Relaxed surfaces of Y2LaNi2CuSi5Se (Pmmn)

Miller indices refer to the conventional cell with roughly a = 4.1 Å, b = 4.0 Å, c = 25.8 Å. A slab's termination, or an adsorbate's site, needn't be the most stable one. Unless it was free, the lattice is the bulk crystal's, which may come from another functional.

A (001) slab (2 Cu, 2 La, 4 Ni, 2 Se, 10 Si and 4 Y atoms), relaxed in r2SCAN:
24
Lattice="4.0083 0 0 0 4.0535 0 0 0 39.2465" pbc="T T F"
Se 3.006 1.013 7.798
La 1.002 3.04 8.926
Cu 3.006 1.013 10.25
Si 1.002 1.013 11.534
Si 3.006 3.04 11.525
Ni 1.002 3.04 12.667
Y 3.006 1.013 13.931
Si 1.002 3.04 14.936
Si 3.006 3.04 16.256
Y 1.002 1.013 17.315
Ni 3.006 3.04 18.502
Si 3.006 1.013 19.624
Si 1.002 3.04 19.622
Ni 1.002 1.013 20.744
Y 3.006 3.04 21.932
Si 1.002 1.013 22.99
Si 3.006 1.013 24.31
Y 1.002 3.04 25.316
Ni 3.006 1.013 26.579
Si 1.002 1.013 27.722
Si 3.006 3.04 27.712
Cu 1.002 3.04 28.996
La 3.006 1.013 30.32
Se 1.002 3.04 31.449
